Relaxed structures: Sc10Ga3As3

In Sc10Ga3As3, one Ga atom in 6 was replaced by Si, Zn or Ge. All runs used one cell of 32 atoms, in which the atoms and the lattice relaxed.

Si substituting for Ga in Sc10Ga3As3 (P-62m), 1 in 6, relaxed in r2SCAN:
{"group": "Amm2", "cell": {"a": 11.765, "b": 13.727, "c": 7.93}, "sites": [["As", "4c", 0.2509, 0, 0.3913], ["As", "8f", 0.249, 0.1961, 0.8036], ["Ga", "2b", 0.5, 0, 0.6063], ["Ga", "4d", 0, 0.1965, 0.1966], ["Ga", "4e", 0.5, 0.1969, 0.1968], ["Sc", "2a", 0, 0, 0.2438], ["Sc", "2b", 0.5, 0, 0.2399], ["Sc", "4c", 0.2483, 0, 0.7579], ["Sc", "4d", 0, 0.1204, 0.8802], ["Sc", "4e", 0.5, 0.1197, 0.8801], ["Sc", "8f", 0.1232, 0.166, 0.5001], ["Sc", "8f", 0.2492, 0.1206, 0.1198], ["Sc", "8f", 0.3761, 0.167, 0.5001], ["Si", "2a", 0, 0, 0.6095]]}

Si substituting for Ga in Sc10Ga3As3 (P-62m), 1 in 6, relaxed in PBEsol:
{"group": "Amm2", "cell": {"a": 11.593, "b": 13.622, "c": 7.868}, "sites": [["As", "4c", 0.251, 0, 0.3922], ["As", "8f", 0.2491, 0.1965, 0.8033], ["Ga", "2b", 0.5, 0, 0.6049], ["Ga", "4d", 0, 0.1973, 0.1971], ["Ga", "4e", 0.5, 0.1975, 0.1975], ["Sc", "2a", 0, 0, 0.2429], ["Sc", "2b", 0.5, 0, 0.2389], ["Sc", "4c", 0.2479, 0, 0.758], ["Sc", "4d", 0, 0.1198, 0.8803], ["Sc", "4e", 0.5, 0.1191, 0.8807], ["Sc", "8f", 0.124, 0.1659, 0.5001], ["Sc", "8f", 0.2492, 0.1206, 0.1199], ["Sc", "8f", 0.3752, 0.167, 0.5002], ["Si", "2a", 0, 0, 0.6076]]}

Si substituting for Ga in Sc10Ga3As3 (P-62m), 1 in 6, relaxed in HSE06:
{"group": "Amm2", "cell": {"a": 11.761, "b": 13.721, "c": 7.927}, "sites": [["As", "4c", 0.2504, 0, 0.3922], ["As", "8f", 0.2487, 0.1965, 0.8031], ["Ga", "2b", 0.5, 0, 0.6054], ["Ga", "4d", 0, 0.1969, 0.1971], ["Ga", "4e", 0.5, 0.1973, 0.1971], ["Sc", "2a", 0, 0, 0.2433], ["Sc", "2b", 0.5, 0, 0.239], ["Sc", "4c", 0.2483, 0, 0.7586], ["Sc", "4d", 0, 0.1199, 0.8805], ["Sc", "4e", 0.5, 0.1192, 0.8804], ["Sc", "8f", 0.1232, 0.1658, 0.5004], ["Sc", "8f", 0.2491, 0.1202, 0.1193], ["Sc", "8f", 0.3759, 0.167, 0.5001], ["Si", "2a", 0, 0, 0.6088]]}

Zn substituting for Ga in Sc10Ga3As3 (P-62m), 1 in 6, relaxed in r2SCAN:
{"group": "Amm2", "cell": {"a": 11.83, "b": 13.735, "c": 7.928}, "sites": [["As", "4c", 0.2488, 0, 0.3931], ["As", "8f", 0.2499, 0.1965, 0.804], ["Ga", "2b", 0.5, 0, 0.6057], ["Ga", "4d", 0, 0.1968, 0.197], ["Ga", "4e", 0.5, 0.197, 0.197], ["Sc", "2a", 0, 0, 0.2381], ["Sc", "2b", 0.5, 0, 0.2396], ["Sc", "4c", 0.2509, 0, 0.7596], ["Sc", "4d", 0, 0.1195, 0.8789], ["Sc", "4e", 0.5, 0.1199, 0.88], ["Sc", "8f", 0.1228, 0.1657, 0.501], ["Sc", "8f", 0.2502, 0.1204, 0.1205], ["Sc", "8f", 0.377, 0.1666, 0.4998], ["Zn", "2a", 0, 0, 0.6045]]}

Zn substituting for Ga in Sc10Ga3As3 (P-62m), 1 in 6, relaxed in PBEsol:
{"group": "Amm2", "cell": {"a": 11.641, "b": 13.634, "c": 7.87}, "sites": [["As", "4c", 0.2488, 0, 0.3934], ["As", "8f", 0.2498, 0.1967, 0.8036], ["Ga", "2b", 0.5, 0, 0.6045], ["Ga", "4d", 0, 0.1974, 0.1981], ["Ga", "4e", 0.5, 0.1976, 0.1976], ["Sc", "2a", 0, 0, 0.2372], ["Sc", "2b", 0.5, 0, 0.2387], ["Sc", "4c", 0.2513, 0, 0.7589], ["Sc", "4d", 0, 0.1194, 0.8802], ["Sc", "4e", 0.5, 0.1194, 0.8804], ["Sc", "8f", 0.1242, 0.1661, 0.501], ["Sc", "8f", 0.2502, 0.1204, 0.1204], ["Sc", "8f", 0.3759, 0.1667, 0.4997], ["Zn", "2a", 0, 0, 0.6039]]}

Zn substituting for Ga in Sc10Ga3As3 (P-62m), 1 in 6, relaxed in HSE06:
{"group": "Amm2", "cell": {"a": 11.838, "b": 13.738, "c": 7.93}, "sites": [["As", "4c", 0.2493, 0, 0.394], ["As", "8f", 0.2501, 0.197, 0.8036], ["Ga", "2b", 0.5, 0, 0.605], ["Ga", "4d", 0, 0.1972, 0.1972], ["Ga", "4e", 0.5, 0.1974, 0.1974], ["Sc", "2a", 0, 0, 0.2366], ["Sc", "2b", 0.5, 0, 0.2389], ["Sc", "4c", 0.2507, 0, 0.7611], ["Sc", "4d", 0, 0.1191, 0.8789], ["Sc", "4e", 0.5, 0.1196, 0.8805], ["Sc", "8f", 0.1226, 0.1655, 0.5008], ["Sc", "8f", 0.2501, 0.1199, 0.1202], ["Sc", "8f", 0.3772, 0.1666, 0.4999], ["Zn", "2a", 0, 0, 0.6035]]}

Ge substituting for Ga in Sc10Ga3As3 (P-62m), 1 in 6, relaxed in r2SCAN:
{"group": "Amm2", "cell": {"a": 11.775, "b": 13.734, "c": 7.935}, "sites": [["As", "4c", 0.2515, 0, 0.391], ["As", "8f", 0.2493, 0.196, 0.8035], ["Ga", "2b", 0.5, 0, 0.6064], ["Ga", "4d", 0, 0.1967, 0.1972], ["Ga", "4e", 0.5, 0.1968, 0.1967], ["Ge", "2a", 0, 0, 0.6102], ["Sc", "2a", 0, 0, 0.2427], ["Sc", "2b", 0.5, 0, 0.2401], ["Sc", "4c", 0.2498, 0, 0.7578], ["Sc", "4d", 0, 0.1209, 0.8816], ["Sc", "4e", 0.5, 0.1198, 0.88], ["Sc", "8f", 0.1237, 0.1667, 0.4997], ["Sc", "8f", 0.2494, 0.1205, 0.1198], ["Sc", "8f", 0.3762, 0.167, 0.5]]}

Ge substituting for Ga in Sc10Ga3As3 (P-62m), 1 in 6, relaxed in PBEsol:
{"group": "Amm2", "cell": {"a": 11.603, "b": 13.63, "c": 7.872}, "sites": [["As", "4c", 0.2515, 0, 0.392], ["As", "8f", 0.2494, 0.1964, 0.8031], ["Ga", "2b", 0.5, 0, 0.6051], ["Ga", "4d", 0, 0.1974, 0.1976], ["Ga", "4e", 0.5, 0.1975, 0.1975], ["Ge", "2a", 0, 0, 0.6083], ["Sc", "2a", 0, 0, 0.2418], ["Sc", "2b", 0.5, 0, 0.239], ["Sc", "4c", 0.2494, 0, 0.7581], ["Sc", "4d", 0, 0.1203, 0.8816], ["Sc", "4e", 0.5, 0.1192, 0.8806], ["Sc", "8f", 0.1245, 0.1666, 0.4997], ["Sc", "8f", 0.2494, 0.1205, 0.1199], ["Sc", "8f", 0.3753, 0.167, 0.5001]]}

Ge substituting for Ga in Sc10Ga3As3 (P-62m), 1 in 6, relaxed in HSE06:
{"group": "Amm2", "cell": {"a": 11.773, "b": 13.729, "c": 7.932}, "sites": [["As", "4c", 0.2509, 0, 0.3919], ["As", "8f", 0.2491, 0.1964, 0.803], ["Ga", "2b", 0.5, 0, 0.6055], ["Ga", "4d", 0, 0.1971, 0.1976], ["Ga", "4e", 0.5, 0.1973, 0.197], ["Ge", "2a", 0, 0, 0.6093], ["Sc", "2a", 0, 0, 0.242], ["Sc", "2b", 0.5, 0, 0.2391], ["Sc", "4c", 0.2497, 0, 0.7586], ["Sc", "4d", 0, 0.1204, 0.8819], ["Sc", "4e", 0.5, 0.1193, 0.8804], ["Sc", "8f", 0.1238, 0.1667, 0.5], ["Sc", "8f", 0.2494, 0.1202, 0.1193], ["Sc", "8f", 0.376, 0.1669, 0.5]]}
